Relaxed surfaces of TaNb2O6 (Pbcn)

Miller indices refer to the conventional cell with roughly a = 14.3 Å, b = 5.8 Å, c = 5.1 Å. A slab's termination, or an adsorbate's site, needn't be the most stable one. Unless it was free, the lattice is the bulk crystal's, which may come from another functional.

A (111) slab (24 Nb, 72 O and 12 Ta atoms, net moment 4.3 μB), relaxed in r2SCAN with the first 54 atoms held:
108
Lattice="7.668 0 0 3.2844 15.0342 0 0 0 27.6473" pbc="T T F"
O 4.487 3.977 10.999
O 7.383 8.845 11.148
O 4.273 11.462 11.122
O 3.479 1.37 11.511
O 10.173 14.034 11.568
Nb 5.812 12.557 11.777
Nb 7.898 5.009 11.896
O 6.256 6.44 11.866
O 1.846 3.79 12.018
O 9.106 11.244 11.958
O 4.697 8.595 12.11
Nb 3.055 10.025 12.08
Nb 5.14 2.477 12.199
O 0.779 1 12.408
O 7.474 13.664 12.465
O 3.57 6.189 12.828
O 6.679 3.572 12.854
Nb 8.004 9.782 13.014
O 6.465 11.057 12.977
Nb 2.421 2.234 13.133
O 1.997 8.48 13.074
O 4.626 13.448 13.291
O 5.762 0.749 13.369
Ta 5.344 7.127 13.483
Ta 10.82 14.644 13.483
O 8.518 5.812 13.748
O 4.038 3.238 13.834
O 3.63 10.839 13.813
O 6.818 8.264 13.9
Ta 2.324 6.949 14.164
Ta 7.8 14.466 14.164
O 9.574 13.328 14.278
O 3.042 0.628 14.356
Nb 5.246 11.843 14.514
Nb 7.332 4.295 14.633
O 5.671 5.597 14.574
O 1.203 3.019 14.671
O 4.098 7.888 14.82
O 8.657 10.505 14.793
O 0.194 0.413 15.182
O 6.889 13.077 15.239
Nb 10.196 11.599 15.449
O 2.971 5.482 15.538
Nb 4.613 4.051 15.568
O 5.821 10.287 15.63
O 6.23 2.832 15.689
O 9.08 7.637 15.781
Nb 7.438 9.068 15.751
Nb 1.856 1.52 15.87
O 5.163 0.042 16.079
O 4.189 12.706 16.137
O 3.395 2.614 16.526
O 7.953 5.231 16.499
O 3.181 10.099 16.648
O 7.864 12.38 7.218
O 5.188 11.545 8.318
O 7.905 9.562 8.418
Nb 9.037 13.423 8.38
Nb 6.994 11.249 8.505
O 10.573 14.651 8.671
O 4.286 2.115 8.791
O 6.821 7.169 9.201
O 9.956 11.878 9.151
O 4.97 9.141 9.298
O 7.726 14.42 9.444
O 1.481 1.492 9.469
Nb 3.699 10.585 9.5
Ta 3.23 0.875 9.764
Nb 5.751 3.135 9.81
Ta 8.371 8.207 9.778
O 4.048 6.499 9.988
O 7.205 4.283 10.149
O 2.373 9.179 10.126
Ta 0.239 0.198 10.348
Ta 5.41 7.648 10.381
O 6.936 11.532 10.401
O 5.247 14.247 10.527
O 6.486 1.531 10.636
O 9.047 6.54 10.57
Nb 8.552 12.804 10.795
Nb 2.841 5.345 11.204
Nb 4.827 8.731 16.443
Nb 6.784 1.272 16.853
O 8.85 12.546 17.012
O 6.289 7.536 17.077
O 5.705 14.864 17.121
O 0.732 2.544 17.246
Ta 2.258 6.429 17.266
Ta 7.429 13.879 17.299
O 5.294 4.897 17.522
O 8.131 9.794 17.498
O 3.62 7.578 17.66
Nb 9.585 10.941 17.837
Ta 6.965 5.87 17.87
Ta 4.438 13.202 17.884
Nb 3.969 3.492 18.147
O 6.187 12.584 18.179
O 3.226 14.691 18.204
O 2.698 4.936 18.349
O 8.515 6.907 18.446
O 5.38 2.198 18.496
O 3.382 11.961 18.856
O 8.048 14.46 18.977
Nb 0.674 2.827 19.142
O 7.431 4.514 19.229
Nb 6.299 0.654 19.268
O 2.48 2.531 19.329
O 7.472 1.696 20.429

A (111) slab (24 Nb, 72 O and 12 Ta atoms, net moment 2.1 μB), relaxed in r2SCAN with the first 56 atoms held:
108
Lattice="7.668 0 0 3.2844 15.0342 0 0 0 27.6473" pbc="T T F"
O 7.864 12.38 5.968
O 5.188 11.545 7.068
Nb 9.037 13.423 7.13
O 7.905 9.562 7.168
Nb 6.994 11.249 7.255
O 10.573 14.651 7.421
O 4.286 2.115 7.541
O 9.956 11.878 7.901
O 6.821 7.169 7.951
O 4.97 9.141 8.048
O 1.481 1.492 8.219
Nb 3.699 10.585 8.25
O 7.726 14.42 8.194
Ta 3.23 0.875 8.514
Ta 8.371 8.207 8.528
Nb 5.751 3.135 8.56
O 4.048 6.499 8.738
O 7.205 4.283 8.899
O 2.373 9.179 8.876
Ta 0.239 0.198 9.098
Ta 5.41 7.648 9.131
O 6.936 11.532 9.151
O 9.047 6.54 9.32
O 5.247 14.247 9.277
O 6.486 1.531 9.386
Nb 8.552 12.804 9.545
O 4.487 3.977 9.749
O 7.383 8.845 9.898
O 4.273 11.462 9.872
Nb 2.841 5.345 9.954
O 3.479 1.37 10.261
O 10.173 14.034 10.318
Nb 5.812 12.557 10.527
Nb 7.898 5.009 10.646
O 6.256 6.44 10.616
O 9.106 11.244 10.708
O 1.846 3.79 10.768
Nb 3.055 10.025 10.83
Nb 5.14 2.477 10.949
O 4.697 8.595 10.86
O 0.779 1 11.158
O 7.474 13.664 11.215
O 6.679 3.572 11.604
O 3.57 6.189 11.578
O 6.465 11.057 11.727
O 1.997 8.48 11.824
Nb 8.004 9.782 11.764
Nb 2.421 2.234 11.883
O 4.626 13.448 12.041
O 5.762 0.749 12.119
Ta 5.344 7.127 12.233
Ta 10.82 14.644 12.233
O 8.518 5.812 12.498
O 4.038 3.238 12.584
O 6.818 8.264 12.65
O 3.63 10.839 12.563
Ta 7.824 14.408 12.936
O 3.088 0.608 13.028
Ta 2.208 6.99 13.005
O 9.539 13.326 13.048
Nb 5.282 11.832 13.085
O 1.112 3.003 13.346
Nb 7.237 4.247 13.392
O 5.625 5.668 13.38
O 4.045 7.96 13.546
O 8.488 10.343 13.545
O 6.77 13.049 13.907
O 0.129 0.408 13.987
Nb 4.589 4.127 14.326
Nb 9.99 11.594 14.255
Nb 1.866 1.47 14.401
O 3.005 5.672 14.413
O 5.766 10.26 14.364
O 6.118 2.83 14.533
O 4.054 12.695 14.526
O 9.003 7.639 14.592
Nb 7.268 8.974 14.799
O 8.285 15.006 14.886
O 3.244 2.613 15.175
O 8.001 5.117 15.194
Nb 4.725 8.723 15.209
O 3.197 10.077 15.375
Nb 6.551 1.195 15.6
O 8.551 12.383 15.698
O 5.534 14.759 15.7
O 6.206 7.389 15.771
O 0.626 2.211 15.913
Ta 7.122 13.704 16.026
Ta 2.237 6.446 16.122
O 5.226 4.808 16.329
O 7.986 9.719 16.388
Ta 4.059 13.036 16.387
Ta 6.93 5.718 16.54
O 3.53 7.663 16.549
Nb 9.558 10.913 16.58
Nb 3.831 3.419 16.849
O 5.83 12.436 16.762
O 10.636 14.579 16.782
O 5.172 2.076 17.219
O 2.694 4.952 17.173
O 8.383 6.816 17.219
O 3.152 11.957 17.689
O 7.827 14.306 17.668
Nb 8.2 2.605 17.797
O 7.402 4.319 17.866
Nb 6.08 0.503 17.967
O 2.359 2.43 17.968
O 7.331 1.493 19.102

A (111) slab with H added as an adsorbate (1 H, 24 Nb, 72 O and 12 Ta atoms, net moment 2.7 μB), relaxed in r2SCAN with the first 56 atoms held:
109
Lattice="7.668 0 0 3.2844 15.0342 0 0 0 27.6473" pbc="T T F"
O 7.864 12.38 5.968
O 5.188 11.545 7.068
Nb 9.037 13.423 7.13
O 7.905 9.562 7.168
Nb 6.994 11.249 7.255
O 10.573 14.651 7.421
O 4.286 2.115 7.541
O 9.956 11.878 7.901
O 6.821 7.169 7.951
O 4.97 9.141 8.048
O 1.481 1.492 8.219
Nb 3.699 10.585 8.25
O 7.726 14.42 8.194
Ta 3.23 0.875 8.514
Ta 8.371 8.207 8.528
Nb 5.751 3.135 8.56
O 4.048 6.499 8.738
O 7.205 4.283 8.899
O 2.373 9.179 8.876
Ta 0.239 0.198 9.098
Ta 5.41 7.648 9.131
O 6.936 11.532 9.151
O 9.047 6.54 9.32
O 5.247 14.247 9.277
O 6.486 1.531 9.386
Nb 8.552 12.804 9.545
O 4.487 3.977 9.749
O 7.383 8.845 9.898
O 4.273 11.462 9.872
Nb 2.841 5.345 9.954
O 3.479 1.37 10.261
O 10.173 14.034 10.318
Nb 5.812 12.557 10.527
Nb 7.898 5.009 10.646
O 6.256 6.44 10.616
O 9.106 11.244 10.708
O 1.846 3.79 10.768
Nb 3.055 10.025 10.83
Nb 5.14 2.477 10.949
O 4.697 8.595 10.86
O 0.779 1 11.158
O 7.474 13.664 11.215
O 6.679 3.572 11.604
O 3.57 6.189 11.578
O 6.465 11.057 11.727
O 1.997 8.48 11.824
Nb 8.004 9.782 11.764
Nb 2.421 2.234 11.883
O 4.626 13.448 12.041
O 5.762 0.749 12.119
Ta 5.344 7.127 12.233
Ta 10.82 14.644 12.233
O 8.518 5.812 12.498
O 4.038 3.238 12.584
O 6.818 8.264 12.65
O 3.63 10.839 12.563
Ta 7.839 14.392 12.942
O 3.119 0.623 13.034
Ta 2.203 6.972 13.019
O 9.542 13.299 13.017
Nb 5.266 11.813 13.099
O 5.666 5.622 13.269
O 1.094 2.927 13.353
Nb 7.164 4.168 13.55
O 4.021 7.943 13.518
O 8.43 10.302 13.562
O 6.741 13.04 13.905
O 0.207 0.371 13.973
Nb 4.681 4.133 14.316
Nb 9.956 11.549 14.264
O 3.022 5.654 14.354
O 5.681 10.19 14.385
Nb 1.985 1.529 14.466
O 6.116 2.69 14.525
O 8.945 7.587 14.579
O 4.01 12.634 14.573
Nb 7.166 8.871 14.771
O 8.364 14.89 14.879
O 8.132 5.03 15.139
O 3.338 2.675 15.215
Nb 4.633 8.632 15.227
O 3.101 9.979 15.346
Nb 6.57 1.086 15.602
O 6.102 7.218 15.646
O 8.499 12.287 15.677
O 5.682 14.869 15.679
O 0.662 2.087 15.975
Ta 7.063 13.634 16.009
Ta 2.079 6.3 16.078
O 4.966 4.613 16.321
Ta 6.731 5.496 16.324
O 7.888 9.608 16.376
O 3.408 7.52 16.506
Ta 3.918 12.861 16.461
Nb 9.445 10.775 16.557
O 5.745 12.403 16.746
O 10.655 14.476 16.868
O 5.051 1.836 17.016
O 2.479 4.715 17.077
O 8.206 6.634 17.102
Nb 3.627 3.217 17.244
O 7.228 4.161 17.731
O 3.044 11.753 17.729
O 7.822 14.146 17.672
Nb 8.061 2.522 17.838
Nb 5.983 0.41 17.957
O 2.305 2.263 18.197
H 4.575 3.655 18.698
O 7.137 1.473 19.126

A (111) slab with H added as an adsorbate (1 H, 24 Nb, 72 O and 12 Ta atoms, net moment 2.8 μB), relaxed in r2SCAN with the first 56 atoms held:
109
Lattice="7.668 0 0 3.2844 15.0342 0 0 0 27.6473" pbc="T T F"
O 7.864 12.38 5.968
O 5.188 11.545 7.068
Nb 9.037 13.423 7.13
O 7.905 9.562 7.168
Nb 6.994 11.249 7.255
O 10.573 14.651 7.421
O 4.286 2.115 7.541
O 9.956 11.878 7.901
O 6.821 7.169 7.951
O 4.97 9.141 8.048
O 1.481 1.492 8.219
Nb 3.699 10.585 8.25
O 7.726 14.42 8.194
Ta 3.23 0.875 8.514
Ta 8.371 8.207 8.528
Nb 5.751 3.135 8.56
O 4.048 6.499 8.738
O 7.205 4.283 8.899
O 2.373 9.179 8.876
Ta 0.239 0.198 9.098
Ta 5.41 7.648 9.131
O 6.936 11.532 9.151
O 9.047 6.54 9.32
O 5.247 14.247 9.277
O 6.486 1.531 9.386
Nb 8.552 12.804 9.545
O 4.487 3.977 9.749
O 7.383 8.845 9.898
O 4.273 11.462 9.872
Nb 2.841 5.345 9.954
O 3.479 1.37 10.261
O 10.173 14.034 10.318
Nb 5.812 12.557 10.527
Nb 7.898 5.009 10.646
O 6.256 6.44 10.616
O 9.106 11.244 10.708
O 1.846 3.79 10.768
Nb 3.055 10.025 10.83
Nb 5.14 2.477 10.949
O 4.697 8.595 10.86
O 0.779 1 11.158
O 7.474 13.664 11.215
O 6.679 3.572 11.604
O 3.57 6.189 11.578
O 6.465 11.057 11.727
O 1.997 8.48 11.824
Nb 8.004 9.782 11.764
Nb 2.421 2.234 11.883
O 4.626 13.448 12.041
O 5.762 0.749 12.119
Ta 5.344 7.127 12.233
Ta 10.82 14.644 12.233
O 8.518 5.812 12.498
O 4.038 3.238 12.584
O 6.818 8.264 12.65
O 3.63 10.839 12.563
O 3.149 0.646 13.03
Ta 2.197 6.982 13.036
O 9.553 13.289 12.999
Ta 7.839 14.378 12.956
Nb 5.257 11.812 13.115
O 1.078 2.938 13.318
O 5.646 5.622 13.281
Nb 7.167 4.178 13.528
O 4.02 7.943 13.522
O 8.428 10.293 13.563
O 6.718 13.049 13.909
O 0.252 0.343 13.972
Nb 4.685 4.125 14.325
Nb 9.947 11.557 14.281
Nb 1.941 1.514 14.419
O 6.139 2.685 14.428
O 3.031 5.648 14.377
O 5.685 10.195 14.397
O 8.95 7.584 14.59
O 4.002 12.628 14.62
Nb 7.172 8.87 14.779
O 8.405 14.836 14.852
O 8.143 5.011 15.15
Nb 4.634 8.639 15.231
O 3.193 2.782 15.283
O 3.091 9.988 15.362
Nb 6.575 1.062 15.57
O 6.106 7.224 15.659
O 8.442 12.265 15.696
O 5.765 14.966 15.653
O 0.622 2.114 15.923
Ta 7.043 13.654 16.035
Ta 2.133 6.263 16.112
Ta 6.774 5.515 16.347
O 5.046 4.583 16.384
O 7.858 9.589 16.397
O 3.425 7.526 16.514
Ta 3.82 12.911 16.513
O 5.059 1.896 16.582
Nb 9.416 10.767 16.567
O 5.678 12.526 16.816
O 10.607 14.53 16.896
O 8.243 6.634 17.112
Nb 3.678 3.142 17.157
O 2.603 4.756 17.173
O 7.828 14.25 17.652
Nb 8.066 2.532 17.796
O 7.255 4.198 17.772
O 2.976 11.753 17.753
Nb 5.76 0.723 17.969
O 2.277 2.236 18.083
H 4.592 2.19 18.735
O 7.135 1.543 19.104

A (111) slab with H added as an adsorbate (1 H, 24 Nb, 72 O and 12 Ta atoms, net moment 2.7 μB), relaxed in r2SCAN with the first 56 atoms held:
109
Lattice="7.668 0 0 3.2844 15.0342 0 0 0 27.6473" pbc="T T F"
O 7.864 12.38 5.968
O 5.188 11.545 7.068
Nb 9.037 13.423 7.13
O 7.905 9.562 7.168
Nb 6.994 11.249 7.255
O 10.573 14.651 7.421
O 4.286 2.115 7.541
O 9.956 11.878 7.901
O 6.821 7.169 7.951
O 4.97 9.141 8.048
O 1.481 1.492 8.219
Nb 3.699 10.585 8.25
O 7.726 14.42 8.194
Ta 3.23 0.875 8.514
Ta 8.371 8.207 8.528
Nb 5.751 3.135 8.56
O 4.048 6.499 8.738
O 7.205 4.283 8.899
O 2.373 9.179 8.876
Ta 0.239 0.198 9.098
Ta 5.41 7.648 9.131
O 6.936 11.532 9.151
O 9.047 6.54 9.32
O 5.247 14.247 9.277
O 6.486 1.531 9.386
Nb 8.552 12.804 9.545
O 4.487 3.977 9.749
O 7.383 8.845 9.898
O 4.273 11.462 9.872
Nb 2.841 5.345 9.954
O 3.479 1.37 10.261
O 10.173 14.034 10.318
Nb 5.812 12.557 10.527
Nb 7.898 5.009 10.646
O 6.256 6.44 10.616
O 9.106 11.244 10.708
O 1.846 3.79 10.768
Nb 3.055 10.025 10.83
Nb 5.14 2.477 10.949
O 4.697 8.595 10.86
O 0.779 1 11.158
O 7.474 13.664 11.215
O 6.679 3.572 11.604
O 3.57 6.189 11.578
O 6.465 11.057 11.727
O 1.997 8.48 11.824
Nb 8.004 9.782 11.764
Nb 2.421 2.234 11.883
O 4.626 13.448 12.041
O 5.762 0.749 12.119
Ta 5.344 7.127 12.233
Ta 10.82 14.644 12.233
O 8.518 5.812 12.498
O 4.038 3.238 12.584
O 6.818 8.264 12.65
O 3.63 10.839 12.563
Ta 7.819 14.416 12.937
O 3.064 0.598 12.998
O 9.539 13.345 13.046
Ta 2.248 7.065 13.051
Nb 5.273 11.815 13.087
Nb 7.399 4.316 13.281
O 1.154 3.074 13.353
O 5.706 5.587 13.362
O 4.043 7.869 13.523
O 8.472 10.361 13.534
O 6.779 13.058 13.908
O 7.766 0.487 13.952
Nb 9.979 11.61 14.255
Nb 1.853 1.444 14.403
Nb 4.42 4.145 14.389
O 2.947 5.637 14.425
O 5.779 10.279 14.374
O 6.121 3.062 14.465
O 4.059 12.712 14.512
O 8.99 7.666 14.597
O 4.985 0.033 14.862
Nb 7.309 9.047 14.887
O 3.202 2.634 15.15
O 7.961 5.176 15.186
O 3.141 10.089 15.287
Nb 4.786 8.863 15.449
Nb 6.511 1.323 15.554
O 6.226 7.434 15.735
O 8.56 12.416 15.709
O 5.53 14.795 15.654
O 0.61 2.276 15.875
Ta 7.139 13.722 16.011
Ta 2.178 6.443 16.151
O 5.153 4.901 16.318
O 8.071 9.744 16.447
Ta 4.061 13.127 16.357
Ta 6.886 5.751 16.535
O 3.487 7.627 16.523
Nb 9.626 10.957 16.597
O 10.611 14.687 16.66
O 5.821 12.531 16.777
Nb 3.788 3.469 16.851
H 5.075 9.707 17
O 5.166 2.137 17.165
O 2.598 4.953 17.224
O 8.331 6.846 17.238
O 7.832 14.362 17.642
O 3.133 12.111 17.685
Nb 8.189 2.65 17.77
Nb 6.072 0.565 17.904
O 2.335 2.408 17.948
O 7.358 4.35 17.851
O 7.312 1.524 19.06

A (111) slab (24 Nb, 72 O and 12 Ta atoms, net moment 1.8 μB), relaxed in r2SCAN with the first 56 atoms held:
108
Lattice="7.668 0 0 3.2844 15.0342 0 0 0 27.6473" pbc="T T F"
O 7.864 12.38 5.968
O 5.188 11.545 7.068
Nb 9.037 13.423 7.13
O 7.905 9.562 7.168
Nb 6.994 11.249 7.255
O 10.573 14.651 7.421
O 4.286 2.115 7.541
O 9.956 11.878 7.901
O 6.821 7.169 7.951
O 4.97 9.141 8.048
O 1.481 1.492 8.219
Nb 3.699 10.585 8.25
O 7.726 14.42 8.194
Ta 3.23 0.875 8.514
Ta 8.371 8.207 8.528
Nb 5.751 3.135 8.56
O 4.048 6.499 8.738
O 7.205 4.283 8.899
O 2.373 9.179 8.876
Ta 0.239 0.198 9.098
Ta 5.41 7.648 9.131
O 6.936 11.532 9.151
O 9.047 6.54 9.32
O 5.247 14.247 9.277
O 6.486 1.531 9.386
Nb 8.552 12.804 9.545
O 4.487 3.977 9.749
O 7.383 8.845 9.898
O 4.273 11.462 9.872
Nb 2.841 5.345 9.954
O 3.479 1.37 10.261
O 10.173 14.034 10.318
Nb 5.812 12.557 10.527
Nb 7.898 5.009 10.646
O 6.256 6.44 10.616
O 9.106 11.244 10.708
O 1.846 3.79 10.768
Nb 3.055 10.025 10.83
Nb 5.14 2.477 10.949
O 4.697 8.595 10.86
O 0.779 1 11.158
O 7.474 13.664 11.215
O 6.679 3.572 11.604
O 3.57 6.189 11.578
O 6.465 11.057 11.727
O 1.997 8.48 11.824
Nb 8.004 9.782 11.764
Nb 2.421 2.234 11.883
O 4.626 13.448 12.041
O 5.762 0.749 12.119
Ta 5.344 7.127 12.233
Ta 10.82 14.644 12.233
O 8.518 5.812 12.498
O 4.038 3.238 12.584
O 6.818 8.264 12.65
O 3.63 10.839 12.563
O 3.146 0.63 13.032
Ta 2.212 6.983 13.02
O 9.555 13.306 13.022
Ta 7.845 14.378 12.95
Nb 5.265 11.809 13.099
O 5.669 5.612 13.269
O 1.08 2.936 13.352
Nb 7.16 4.17 13.534
O 3.996 7.93 13.509
O 8.431 10.33 13.554
O 6.755 13.04 13.915
O 0.162 0.356 14.015
Nb 4.661 4.13 14.299
Nb 9.963 11.54 14.265
Nb 1.876 1.427 14.386
O 3.037 5.642 14.387
O 5.683 10.196 14.375
O 6.1 2.703 14.554
O 8.958 7.571 14.59
O 4.028 12.632 14.582
Nb 7.147 8.854 14.732
O 8.366 14.915 14.898
O 3.285 2.656 15.207
O 8.099 5.034 15.15
Nb 4.67 8.631 15.218
O 3.107 9.973 15.313
Nb 6.571 1.103 15.628
O 6.108 7.187 15.697
O 8.519 12.294 15.693
O 5.706 14.871 15.668
O 0.673 2.106 15.974
Ta 7.083 13.63 16.023
Ta 2.119 6.335 16.093
O 5.066 4.558 16.398
Ta 6.785 5.532 16.396
O 7.921 9.587 16.37
O 3.433 7.543 16.537
Ta 3.921 12.84 16.469
Nb 9.447 10.739 16.551
O 5.757 12.41 16.76
O 10.668 14.476 16.847
Nb 3.656 3.206 16.969
O 2.568 4.779 17.094
O 5.076 1.895 17.22
O 8.244 6.629 17.159
O 3.05 11.735 17.734
O 7.841 14.169 17.685
Nb 8.133 2.515 17.847
O 7.288 4.153 17.813
Nb 6.043 0.382 17.99
O 2.368 2.359 18.159
O 7.249 1.422 19.14
